Relaxed point defects in LiLaW2O8 (P-1)

Each is one defect in a periodic cell, named by the atoms that it adds and removes. Nearby atoms may have rearranged, and its site needn't be the most stable one. Unless it was free, the lattice is the bulk crystal's, which may come from another functional.

O in place of one W atom (La8Li8O65W15, charge -6), loosely relaxed in r2SCAN:
96
Lattice="7.2857 -7.3819 0.0282 -0.4685 -1.1221 -12.1465 10.3914 3.1647 -6.1139" pbc="T T T"
O 15.221 -5.019 -17.075
O 11.921 -1.219 -16.719
W 13.713 -1.787 -16.517
O 7.254 -0.351 -15.502
O 10.699 -3.477 -15.159
O 13.509 -2.99 -15.249
La 9.854 -0.95 -15.233
La 14.157 -5.409 -14.783
O 9.476 1.565 -14.831
W 10.255 -4.616 -13.893
O 11.92 -0.059 -13.929
O 12.04 -5.573 -13.826
O 8.539 -4.1 -13.625
O 4.392 -0.869 -13.644
O 15.548 -4.079 -13.316
O 9.669 -1.392 -13.283
O 6.708 0.505 -12.771
O 6.734 -6.853 -12.646
Li 4.85 -2.393 -12.455
Li 11.213 -2.005 -12.465
W 4.968 0.364 -12.399
O 10.788 -3.815 -12.269
O 6.179 -3.72 -12.287
O 3.259 -3.561 -12.25
O 10.279 -6.314 -12.156
Li 8.61 -7.253 -12.112
O 10.163 1.503 -12.134
W 1.286 -2.788 -11.972
O 6.721 -2.35 -12.045
Li 8.476 -1.785 -11.997
O 13.848 -2.765 -11.56
O 11.765 -0.586 -11.204
O 12.391 -5.514 -11.03
O 4.702 -0.788 -11.011
O 5.068 -5.504 -10.941
O 8.696 -4.825 -10.749
W 10.454 -5.053 -10.591
O 15.771 -4.257 -10.561
O 1.84 -1.686 -10.64
W 10.232 2.537 -10.469
La 6.859 -3.569 -10.065
O 8.74 -1.977 -10.145
O 11.134 -3.632 -9.641
O 4.051 -3.506 -9.62
La 13.576 -4.12 -9.473
O 10.453 -6.323 -9.323
O 10.088 1.23 -9.3
La 10.431 -1.322 -9.084
O 7.164 -6.294 -8.915
La 3.555 -1.225 -8.886
O 7.029 0.957 -8.901
O 13.095 -1.85 -8.73
O 6.045 -1.685 -8.636
W 7.027 -7.576 -7.75
W 6.796 -0.321 -7.72
O 15.247 -3.797 -7.561
O 8.106 -3.553 -7.561
O 8.565 -0.859 -7.465
O 1.547 -0.666 -7.536
O 12.026 -0.026 -7.278
O 12.45 -4.56 -7.187
O 4.971 0.109 -7.203
O 5.199 -4.466 -7.125
O 10.456 -2.509 -6.582
W 15.823 -2.693 -6.252
O 3.512 -2.237 -6.336
W 8.703 -2.584 -6.207
W 1.731 -2.41 -6.229
O 7.149 -6.438 -6.058
Li 12.248 -2.881 -6.092
O 7.015 0.855 -6.065
Li 5.24 -2.913 -5.976
O 13.858 -1.893 -6.013
O 6.743 -1.758 -5.96
Li 8.603 1.87 -6.042
W 5.186 -5.695 -5.865
W 12.33 -5.742 -5.846
Li 8.731 -5.525 -5.624
O 10.392 1.443 -5.64
O 10.583 -5.851 -5.443
O 8.525 -3.77 -4.86
O 8.804 -1.065 -4.795
O 1.759 -0.948 -4.82
O 12.943 -4.668 -4.547
O 5.762 -4.649 -4.502
O 5.234 0.007 -4.491
W 7.005 -0.608 -4.293
O 7.842 -6.584 -3.42
La 3.143 0.163 -3.197
O 6.717 -1.902 -3.148
O 3.669 -2.36 -2.92
O 9.985 -5.017 -2.597
La 7.452 -4.231 -2.573
W 3.445 -3.622 -1.716
O 5.188 -4.308 -1.582
O 1.942 -0.441 -1.135

O in place of one W atom (La8Li8O65W15, charge +3, atomic moments summing to 0.9 μB), loosely relaxed in r2SCAN:
96
Lattice="7.2857 -7.3819 0.0282 -0.4685 -1.1221 -12.1465 10.3914 3.1647 -6.1139" pbc="T T T"
O 15.265 -4.984 -17.055
O 11.926 -1.157 -16.668
W 13.676 -1.791 -16.468
La 9.772 -1.017 -15.596
O 7.253 -0.481 -15.594
O 13.446 -3.027 -15.211
La 14.016 -5.544 -15.041
O 10.41 -3.28 -14.922
O 9.399 1.286 -14.838
W 10.064 -4.692 -13.894
O 11.421 -0.645 -13.724
O 4.227 -0.364 -13.654
O 11.985 -5.007 -13.562
O 8.42 -4.255 -13.355
O 15.503 -4.315 -13.356
Li 12.713 -3.016 -13.283
O 7.334 -1.533 -13.129
O 6.591 0.75 -12.733
O 6.813 -6.802 -12.581
Li 4.57 -2.055 -12.483
W 11.965 0.553 -12.528
W 4.836 0.708 -12.317
O 10.139 -5.844 -12.061
O 3.321 -3.465 -12.136
O 10.945 -2.952 -12.094
O 7.44 -2.257 -12.094
O 10.003 1.282 -12.143
Li 8.611 -7.212 -11.956
W 1.349 -2.684 -11.954
Li 8.091 1.46 -11.981
O 13.919 -2.894 -11.713
O 6.333 -2.823 -11.686
O 10.391 -1.85 -11.68
O 11.374 -0.948 -11.154
O 4.673 -0.578 -11.061
O 5.12 -5.39 -10.867
O 12.198 -5.282 -10.861
O 15.768 -4.487 -10.651
O 1.87 -1.579 -10.624
O 8.687 -4.219 -10.463
W 10.265 2.319 -10.414
W 10.325 -4.895 -10.244
O 4.01 -3.564 -9.455
O 11.109 -3.496 -9.376
La 6.578 -4.166 -9.31
La 13.649 -4.039 -9.339
O 9.978 1.101 -9.192
O 10.141 -6.214 -9.108
O 7.168 -6.586 -8.961
O 7.016 0.872 -8.989
La 3.643 -1.204 -8.94
O 6.133 -1.806 -8.76
O 13.269 -1.695 -8.718
La 10.787 -1.214 -8.582
W 6.902 -7.842 -7.776
W 6.851 -0.412 -7.811
O 8.59 -1.074 -7.651
O 15.347 -3.663 -7.554
O 1.478 -1.1 -7.586
O 8.252 -3.792 -7.533
O 4.984 -0.074 -7.274
O 12.47 -4.683 -7.231
O 12.161 0.044 -7.233
O 5.456 -4.672 -7.136
O 3.327 -2.697 -6.547
O 10.53 -2.536 -6.491
Li 8.768 -5.518 -6.18
W 8.753 -2.701 -6.191
W 15.919 -2.627 -6.194
O 7.026 0.73 -6.166
Li 8.615 1.898 -6.193
O 7.202 -6.7 -6.111
Li 5.199 -2.977 -6.106
O 6.794 -1.911 -6.019
O 13.926 -1.825 -5.967
W 12.3 -5.907 -5.949
Li 12.358 -3.065 -5.91
W 5.296 -5.885 -5.837
O 10.549 -6.081 -5.596
O 10.446 1.425 -5.601
O 8.568 -3.899 -4.89
O 8.829 -1.126 -4.915
O 1.681 -1.484 -4.742
O 12.826 -4.807 -4.594
O 5.228 -0.143 -4.549
O 5.736 -4.893 -4.423
W 6.978 -0.752 -4.376
O 7.898 -6.805 -3.441
La 3.122 0.072 -3.339
O 6.811 -2.028 -3.186
O 10.028 -4.904 -2.805
O 3.877 -2.209 -2.767
La 7.433 -4.428 -2.722
W 3.639 -3.516 -1.625
O 5.373 -4.14 -1.436
O 1.993 -0.371 -1.126

O in place of one W atom (La8Li8O65W15, charge +1, atomic moments summing to 2.5 μB), loosely relaxed in r2SCAN:
96
Lattice="7.2857 -7.3819 0.0282 -0.4685 -1.1221 -12.1465 10.3914 3.1647 -6.1139" pbc="T T T"
O 15.145 -5.005 -17.213
O 11.894 -1.213 -16.725
W 13.659 -1.808 -16.58
O 7.307 -0.437 -15.626
O 13.459 -3.105 -15.416
La 9.811 -0.93 -15.447
La 14.043 -5.536 -15.068
O 10.444 -3.325 -14.986
O 9.291 1.483 -15.034
W 10.282 -4.607 -13.798
O 12.024 -5.224 -13.641
O 4.337 -0.541 -13.638
O 11.352 -0.382 -13.601
O 15.079 -4.305 -13.298
O 8.413 -4.227 -13.264
O 8.613 -1.486 -13.286
O 6.658 0.588 -12.669
O 6.793 -6.805 -12.624
Li 8.503 0.249 -12.259
W 4.92 0.507 -12.292
O 3.324 -3.508 -12.208
O 10.459 -3.456 -12.163
W 15.308 -2.958 -12.23
Li 11.926 -2.152 -12.206
Li 4.905 -2.371 -12.136
Li 8.593 -7.266 -11.96
O 10.198 -6.09 -12.03
W 1.322 -2.734 -11.997
W 8.469 -2.673 -11.959
O 10.014 1.34 -11.846
O 6.722 -2.809 -11.552
O 13.711 -2.666 -11.513
O 5.118 -5.385 -10.987
O 4.746 -0.714 -10.986
O 11.659 -0.663 -10.987
O 12.26 -5.349 -10.924
O 15.816 -4.159 -10.66
O 1.873 -1.672 -10.631
O 9.074 -1.616 -10.639
O 8.64 -4.332 -10.549
W 10.401 -4.941 -10.398
W 10.2 2.354 -10.244
O 6.953 -7.014 -9.558
O 3.998 -3.585 -9.537
O 11.138 -3.551 -9.485
La 6.51 -4.185 -9.372
La 13.614 -4.115 -9.326
O 10.198 -6.197 -9.186
O 6.937 0.774 -9.011
O 9.873 1.228 -8.954
La 3.558 -1.227 -8.905
O 13.244 -1.737 -8.781
La 10.706 -1.231 -8.8
O 6.814 -7.847 -8.553
O 6.039 -1.931 -8.589
W 6.814 -0.464 -7.778
O 15.363 -3.662 -7.701
O 8.551 -1.099 -7.64
O 8.193 -3.844 -7.447
O 1.705 -0.818 -7.375
O 5.21 -4.773 -7.271
O 12.134 0.045 -7.31
O 12.472 -4.703 -7.241
O 4.953 -0.091 -7.227
O 10.55 -2.547 -6.598
Li 8.976 -5.559 -6.543
Li 5.215 -2.943 -6.411
O 3.344 -2.647 -6.39
W 15.88 -2.635 -6.308
W 1.598 -2.282 -6.348
W 8.81 -2.68 -6.168
O 7.025 0.721 -6.184
Li 8.641 1.83 -6.182
O 13.915 -1.841 -6.094
Li 12.352 -3.045 -5.992
O 6.802 -1.926 -5.953
W 12.301 -5.91 -5.929
O 7.042 -5.725 -5.745
O 10.55 -6.045 -5.573
O 10.433 1.421 -5.614
O 6.344 -4.909 -4.932
O 8.864 -1.087 -4.922
O 8.768 -3.79 -4.798
O 12.812 -4.779 -4.607
O 1.651 -1.206 -4.605
O 5.27 -0.087 -4.507
W 7.016 -0.735 -4.356
O 7.848 -6.695 -3.365
La 3.128 0.168 -3.253
O 6.862 -1.988 -3.14
O 3.81 -2.23 -2.878
O 10.011 -4.892 -2.551
La 7.584 -4.356 -2.64
W 3.592 -3.528 -1.724
O 5.352 -4.157 -1.589
O 1.961 -0.375 -1.127

O in place of one W atom (La8Li8O65W15, charge -1, atomic moments summing to 0.9 μB), loosely relaxed in r2SCAN:
96
Lattice="7.2857 -7.3819 0.0282 -0.4685 -1.1221 -12.1465 10.3914 3.1647 -6.1139" pbc="T T T"
O 15.265 -4.931 -17.062
O 11.893 -1.218 -16.704
W 13.679 -1.779 -16.533
O 7.284 -0.455 -15.588
La 9.795 -1.041 -15.455
O 13.513 -3.05 -15.335
O 10.435 -3.324 -14.984
La 14.033 -5.47 -14.905
O 9.353 1.301 -14.808
O 11.944 -5.402 -13.756
W 10.08 -4.567 -13.76
O 11.411 -0.574 -13.673
O 4.298 -0.682 -13.61
O 15.521 -4.25 -13.351
O 8.339 -4.232 -13.442
O 8.221 -1.45 -13.04
O 6.646 0.634 -12.732
O 6.794 -6.804 -12.631
Li 4.656 -2.159 -12.379
W 12.025 0.506 -12.356
W 4.881 0.569 -12.361
O 10.632 -3.661 -12.186
O 3.28 -3.506 -12.212
Li 12.028 -2.394 -12.15
Li 8.615 -7.274 -12.117
O 10.04 1.294 -12.145
O 10.148 -6.129 -12.049
W 1.281 -2.765 -11.991
Li 8.37 0.351 -11.994
O 8.037 -2.049 -11.838
O 13.861 -2.809 -11.652
O 6.811 -2.622 -11.634
O 12.308 -5.39 -10.98
O 5.129 -5.324 -10.979
O 4.699 -0.696 -11.046
O 11.824 -0.699 -11.035
O 8.5 -1.259 -10.752
O 1.85 -1.673 -10.674
O 15.78 -4.364 -10.638
W 10.346 -4.877 -10.488
W 10.268 2.436 -10.49
O 8.632 -4.39 -10.442
O 11.171 -3.48 -9.589
O 3.987 -3.536 -9.526
La 13.62 -4.151 -9.425
La 6.565 -4.123 -9.377
O 10.34 -6.196 -9.277
O 10.066 1.128 -9.327
O 7.145 -6.556 -8.966
O 7.021 0.853 -8.99
La 10.746 -1.248 -8.871
La 3.584 -1.149 -8.937
O 6.088 -1.817 -8.679
O 13.236 -1.796 -8.725
W 6.961 -7.833 -7.775
W 6.845 -0.418 -7.795
O 8.607 -1.029 -7.659
O 15.329 -3.699 -7.576
O 1.452 -1.037 -7.634
O 8.203 -3.72 -7.548
O 12.485 -4.646 -7.254
O 4.994 -0.016 -7.255
O 12.093 -0.021 -7.289
O 5.387 -4.667 -7.228
O 3.38 -2.57 -6.612
O 10.547 -2.528 -6.602
Li 5.216 -2.979 -6.164
W 8.794 -2.651 -6.22
W 15.896 -2.626 -6.248
O 7.05 0.75 -6.16
O 7.194 -6.653 -6.123
Li 8.764 -5.516 -6.096
Li 12.364 -2.999 -6.067
O 6.804 -1.869 -6.022
O 13.925 -1.841 -6.029
Li 8.593 1.898 -6.042
W 5.225 -5.866 -5.905
W 12.327 -5.85 -5.941
O 10.579 -5.962 -5.566
O 10.392 1.377 -5.565
O 8.646 -3.865 -4.922
O 1.714 -1.131 -4.908
O 8.849 -1.12 -4.903
O 5.8 -4.81 -4.572
O 12.917 -4.77 -4.62
O 5.245 -0.086 -4.544
W 6.99 -0.708 -4.372
O 7.869 -6.72 -3.425
La 3.135 0.191 -3.253
O 6.784 -1.991 -3.204
O 3.744 -2.279 -2.88
La 7.508 -4.394 -2.748
O 9.964 -4.983 -2.564
W 3.575 -3.563 -1.701
O 5.33 -4.158 -1.538
O 1.883 -0.447 -1.163

O in place of one W atom (La8Li8O65W15, charge -3, atomic moments summing to 0.9 μB), loosely relaxed in r2SCAN:
96
Lattice="7.2857 -7.3819 0.0282 -0.4685 -1.1221 -12.1465 10.3914 3.1647 -6.1139" pbc="T T T"
O 15.287 -4.901 -17.103
O 11.913 -1.198 -16.695
W 13.704 -1.756 -16.547
O 7.299 -0.417 -15.673
O 13.544 -3.052 -15.368
La 9.787 -1.02 -15.415
O 10.489 -3.344 -15.014
La 14.085 -5.492 -14.931
O 9.379 1.366 -14.869
O 11.989 -5.435 -13.799
W 10.115 -4.594 -13.812
O 11.397 -0.561 -13.668
O 4.281 -0.733 -13.577
O 8.371 -4.295 -13.5
O 15.535 -4.204 -13.388
O 7.988 -1.685 -13.417
O 6.813 -6.769 -12.671
O 6.644 0.566 -12.693
Li 4.784 -2.228 -12.412
W 4.88 0.553 -12.398
O 10.672 -3.661 -12.255
W 12.002 0.53 -12.346
Li 8.631 -7.265 -12.18
O 3.28 -3.496 -12.225
O 7.987 -2.096 -12.171
O 10.075 1.346 -12.173
O 10.168 -6.135 -12.092
Li 12.022 -2.357 -12.137
W 1.304 -2.75 -11.995
O 13.868 -2.743 -11.725
O 6.706 -2.517 -11.733
O 12.313 -5.361 -11.021
O 5.152 -5.288 -11.003
O 4.826 -0.653 -10.988
O 11.763 -0.675 -11.03
Li 7 -0.592 -10.896
O 15.775 -4.309 -10.666
O 1.899 -1.632 -10.71
O 8.66 -4.384 -10.559
W 10.377 -4.853 -10.533
W 10.233 2.445 -10.542
O 11.154 -3.441 -9.634
La 6.671 -3.944 -9.48
O 3.986 -3.507 -9.545
La 13.628 -4.133 -9.437
O 8.057 -1.278 -9.441
O 10.346 -6.155 -9.305
O 10.056 1.179 -9.333
O 7.174 -6.482 -8.978
La 10.534 -1.227 -8.855
La 3.604 -1.102 -8.905
O 6.916 0.935 -8.903
O 13.217 -1.79 -8.757
O 5.886 -1.963 -8.442
W 7.073 -0.566 -7.94
W 6.976 -7.778 -7.81
O 1.462 -1.001 -7.661
O 15.345 -3.638 -7.622
O 8.348 -3.538 -7.606
O 5.464 -4.62 -7.274
O 12.521 -4.626 -7.297
O 5.108 -0.014 -7.315
O 12.072 -0.009 -7.291
O 8.849 -0.825 -7.205
Li 5.278 -2.76 -6.632
O 3.357 -2.549 -6.621
O 10.678 -2.569 -6.489
W 15.913 -2.586 -6.282
O 7.204 -6.608 -6.157
W 8.922 -2.624 -6.158
O 7.097 0.712 -6.191
W 12.425 -5.902 -6.043
W 5.238 -5.801 -5.953
Li 8.836 -5.582 -6.005
Li 12.472 -3.1 -5.981
O 6.892 -1.844 -6.048
O 13.937 -1.825 -6.048
Li 8.604 1.842 -5.978
O 10.665 -6.023 -5.628
O 10.422 1.398 -5.522
O 8.645 -3.934 -4.949
O 1.729 -1.112 -4.919
O 13.018 -4.794 -4.698
O 8.899 -1.257 -4.68
O 5.803 -4.817 -4.572
O 5.261 -0.101 -4.549
W 7 -0.718 -4.408
O 7.883 -6.7 -3.499
La 3.148 0.166 -3.317
O 6.714 -1.987 -3.233
O 3.704 -2.275 -2.895
La 7.499 -4.388 -2.809
O 10.027 -5.009 -2.631
W 3.531 -3.57 -1.727
O 5.314 -4.126 -1.565
O 1.871 -0.445 -1.186

Li in place of one O atom (La8Li9O63W16, charge +1), loosely relaxed in r2SCAN:
96
Lattice="7.2857 -7.3819 0.0282 -0.4685 -1.1221 -12.1465 10.3914 3.1647 -6.1139" pbc="T T T"
O 15.411 -4.888 -17.052
O 11.908 -1.174 -16.712
W 13.671 -1.77 -16.525
O 7.318 -0.369 -15.655
La 9.796 -1.018 -15.445
O 13.494 -3.041 -15.33
O 10.386 -3.436 -15.187
La 14.114 -5.452 -14.924
O 9.464 1.39 -14.867
W 10.253 -4.594 -13.877
O 11.966 -5.251 -13.728
O 11.47 -0.488 -13.712
O 4.179 -0.493 -13.578
O 8.378 -4.176 -13.366
O 15.564 -4.221 -13.357
O 8.624 -1.441 -13.291
O 6.656 0.672 -12.786
Li 8.764 -7.069 -12.694
O 6.843 -6.756 -12.629
O 10.465 -3.464 -12.3
W 4.912 0.538 -12.277
W 12.055 0.525 -12.349
O 3.315 -3.467 -12.196
Li 8.447 0.241 -12.217
Li 4.879 -2.337 -12.108
O 10.065 1.328 -12.129
W 1.346 -2.7 -12.007
W 8.429 -2.692 -12.022
Li 12.031 -2.42 -11.894
O 6.688 -2.798 -11.624
O 13.872 -2.793 -11.636
O 12.336 -5.317 -11.008
O 4.765 -0.682 -10.98
O 11.875 -0.674 -11.033
O 5.14 -5.331 -10.945
O 8.673 -4.416 -10.73
O 15.82 -4.295 -10.637
O 9.039 -1.722 -10.633
O 1.843 -1.623 -10.639
W 10.451 -4.931 -10.517
W 10.288 2.467 -10.464
Li 6.896 -8.333 -10.437
O 11.262 -3.445 -9.735
O 4.022 -3.53 -9.529
O 10.285 -6.237 -9.363
La 6.568 -4.113 -9.37
La 13.685 -4.101 -9.383
O 10.094 1.21 -9.259
O 7.202 -6.593 -9.045
O 7.032 0.871 -9.023
La 3.602 -1.213 -8.864
La 10.727 -1.232 -8.893
O 6.114 -1.807 -8.69
O 13.264 -1.765 -8.697
W 6.852 -0.389 -7.815
W 7.029 -7.754 -7.721
O 8.227 -3.699 -7.567
O 1.499 -0.964 -7.594
O 8.61 -0.99 -7.646
O 15.366 -3.685 -7.537
O 12.493 -4.607 -7.258
O 5.002 0.025 -7.275
O 12.122 0.046 -7.275
O 5.383 -4.647 -7.242
O 3.416 -2.522 -6.595
O 10.555 -2.501 -6.63
W 15.941 -2.555 -6.256
W 8.808 -2.614 -6.243
O 7.064 0.794 -6.188
Li 8.597 1.956 -6.231
O 7.226 -6.578 -6.142
Li 8.813 -5.463 -6.056
Li 5.239 -2.964 -6.108
Li 12.368 -2.95 -6.084
O 6.819 -1.835 -6.018
O 13.954 -1.817 -6.021
W 5.222 -5.832 -5.908
W 12.368 -5.808 -5.94
O 10.437 1.558 -5.568
O 10.62 -5.926 -5.53
O 8.671 -3.812 -4.913
O 1.729 -1.101 -4.893
O 8.884 -1.066 -4.935
O 5.795 -4.745 -4.589
O 12.969 -4.726 -4.623
O 5.279 -0.045 -4.546
W 7.038 -0.653 -4.398
O 7.903 -6.652 -3.451
La 3.158 0.14 -3.344
O 6.854 -1.907 -3.184
O 3.773 -2.258 -2.893
La 7.452 -4.301 -2.819
O 9.906 -5.014 -2.344
W 3.581 -3.52 -1.691
O 5.357 -4.122 -1.525
O 1.973 -0.389 -1.183

Li in place of one O atom (La8Li9O63W16, charge +3), loosely relaxed in r2SCAN:
96
Lattice="7.2857 -7.3819 0.0282 -0.4685 -1.1221 -12.1465 10.3914 3.1647 -6.1139" pbc="T T T"
O 15.302 -4.941 -17.078
O 11.902 -1.175 -16.727
W 13.644 -1.825 -16.603
O 7.268 -0.381 -15.622
La 9.748 -0.95 -15.506
O 13.356 -3.02 -15.331
O 10.422 -3.352 -15.097
La 14.086 -5.454 -14.997
O 9.309 1.455 -14.711
W 10.286 -4.598 -13.876
Li 13.29 -1.41 -13.921
O 12.024 -5.208 -13.685
O 15.534 -3.707 -13.686
O 11.49 -0.624 -13.705
O 4.428 -0.536 -13.636
O 8.412 -4.225 -13.326
O 8.616 -1.459 -13.321
O 6.73 0.76 -12.684
O 6.829 -6.773 -12.643
Li 4.93 -2.313 -12.32
W 11.956 0.445 -12.329
W 4.986 0.552 -12.294
O 3.343 -3.517 -12.198
O 10.432 -3.461 -12.244
Li 8.648 -7.229 -12.104
Li 8.477 0.152 -12.144
O 10.052 1.291 -12.099
O 10.25 -6.104 -12.038
W 15.475 -3.025 -11.972
W 1.336 -2.711 -11.994
W 8.487 -2.671 -12.02
O 13.722 -2.89 -11.77
O 6.729 -2.847 -11.634
Li 11.871 -2.568 -11.479
O 12.294 -5.311 -10.953
O 4.851 -0.685 -11.012
O 11.791 -0.707 -10.992
O 5.114 -5.369 -10.946
O 1.928 -1.652 -10.657
O 9.045 -1.626 -10.665
O 8.673 -4.328 -10.595
O 15.76 -4.211 -10.556
W 10.395 2.456 -10.473
W 10.416 -4.957 -10.439
O 11.185 -3.469 -9.648
La 6.574 -4.094 -9.481
O 3.953 -3.678 -9.361
O 10.292 -6.173 -9.191
La 13.585 -4.199 -9.181
O 10.086 1.255 -9.249
O 7.372 -6.519 -9.041
O 6.987 0.833 -8.974
La 3.637 -1.221 -8.93
La 10.661 -1.22 -8.771
O 6.072 -1.844 -8.675
O 13.25 -1.789 -8.738
W 7.123 -7.731 -7.82
W 6.796 -0.428 -7.766
O 15.376 -3.733 -7.57
O 1.51 -1.055 -7.642
O 8.552 -1.033 -7.607
O 8.082 -3.745 -7.542
O 12.136 0.03 -7.288
O 12.412 -4.649 -7.169
O 4.941 -0.037 -7.239
O 3.331 -2.728 -6.598
O 10.445 -2.57 -6.604
W 15.937 -2.632 -6.257
W 8.689 -2.68 -6.222
Li 8.61 1.897 -6.164
O 7.184 -6.727 -6.134
O 7.008 0.762 -6.149
Li 12.255 -2.994 -5.977
O 13.918 -1.881 -6.033
O 6.76 -1.842 -5.988
W 12.294 -5.886 -5.873
Li 8.747 -5.52 -5.948
Li 5.048 -2.701 -5.726
O 5.601 -4.536 -5.589
O 10.443 1.463 -5.591
O 10.552 -6.014 -5.476
O 8.533 -3.865 -4.888
O 1.759 -1.155 -4.85
O 8.833 -1.116 -4.887
O 12.869 -4.812 -4.539
O 5.227 -0.14 -4.537
W 7.016 -0.684 -4.35
O 7.878 -6.619 -3.485
La 3.21 0.177 -3.208
O 6.808 -1.95 -3.146
O 3.788 -2.291 -2.925
La 7.536 -4.282 -2.664
O 9.994 -4.904 -2.575
W 3.576 -3.548 -1.719
O 5.334 -4.186 -1.553
O 1.971 -0.382 -1.159

Li in place of one O atom (La8Li9O63W16, charge -1), loosely relaxed in r2SCAN:
96
Lattice="7.2857 -7.3819 0.0282 -0.4685 -1.1221 -12.1465 10.3914 3.1647 -6.1139" pbc="T T T"
O 15.421 -4.902 -17.041
O 11.887 -1.228 -16.736
Li 10.008 2.137 -16.566
W 13.668 -1.773 -16.525
O 7.314 -0.376 -15.685
O 13.501 -3.05 -15.336
La 9.794 -1.151 -15.328
O 10.324 -3.45 -15.001
La 14.14 -5.474 -14.889
O 9.487 1.372 -14.855
O 11.998 -5.367 -13.849
W 10.243 -4.733 -13.713
O 11.513 -0.43 -13.735
O 4.258 -0.603 -13.601
O 15.578 -4.194 -13.363
O 8.315 -4.165 -13.334
O 8.631 -1.481 -13.324
O 6.731 0.667 -12.8
Li 8.717 -7.109 -12.675
O 6.815 -6.779 -12.645
W 12.093 0.567 -12.367
O 10.506 -3.384 -12.323
W 4.951 0.525 -12.326
O 3.306 -3.499 -12.204
Li 4.843 -2.29 -12.194
Li 8.513 0.083 -12.091
O 10.086 1.342 -12.141
W 1.293 -2.769 -12.015
W 8.386 -2.714 -11.977
Li 12.027 -2.443 -11.737
O 6.632 -2.761 -11.609
O 13.903 -2.736 -11.645
O 12.505 -5.282 -11.117
O 5.127 -5.346 -10.952
O 4.8 -0.671 -10.993
O 11.929 -0.629 -11.048
W 10.553 -4.999 -10.839
O 8.991 -1.452 -10.751
O 8.691 -4.176 -10.676
O 15.825 -4.277 -10.639
O 1.788 -1.695 -10.636
W 10.287 2.475 -10.476
O 11.329 -3.391 -9.887
O 10.129 -6.318 -9.73
O 3.981 -3.523 -9.531
La 6.62 -4.129 -9.426
La 13.612 -4.112 -9.415
O 10.104 1.211 -9.28
O 7.188 -6.608 -9.069
La 10.671 -1.337 -9.021
La 3.574 -1.156 -8.951
O 7.018 0.843 -9.044
O 6.083 -1.835 -8.672
O 13.27 -1.782 -8.717
W 6.842 -0.407 -7.831
W 7.024 -7.758 -7.731
O 8.595 -1.014 -7.667
O 8.217 -3.709 -7.557
O 1.52 -0.911 -7.6
O 15.332 -3.737 -7.512
O 5.422 -4.636 -7.254
O 12.446 -4.616 -7.274
O 4.982 0.037 -7.305
O 12.103 -0.001 -7.292
O 3.448 -2.468 -6.63
O 10.551 -2.52 -6.639
Li 5.259 -2.922 -6.294
W 15.914 -2.584 -6.26
W 8.81 -2.626 -6.24
O 7.05 0.779 -6.211
Li 8.566 1.945 -6.206
O 7.24 -6.571 -6.143
Li 12.362 -2.952 -6.113
Li 8.807 -5.481 -5.996
O 6.815 -1.843 -6.026
O 13.947 -1.844 -6.032
W 5.253 -5.803 -5.901
W 12.356 -5.816 -5.95
O 10.391 1.523 -5.61
O 10.616 -5.918 -5.5
O 8.682 -3.82 -4.905
O 1.747 -1.073 -4.897
O 8.874 -1.081 -4.948
O 13.006 -4.735 -4.662
O 5.838 -4.733 -4.583
O 5.27 -0.054 -4.564
W 7.03 -0.661 -4.409
O 7.904 -6.647 -3.454
La 3.162 0.134 -3.303
O 6.842 -1.905 -3.186
O 3.763 -2.27 -2.894
La 7.482 -4.285 -2.77
O 9.833 -5.126 -2.208
W 3.566 -3.542 -1.701
O 5.344 -4.154 -1.537
O 1.964 -0.44 -1.174
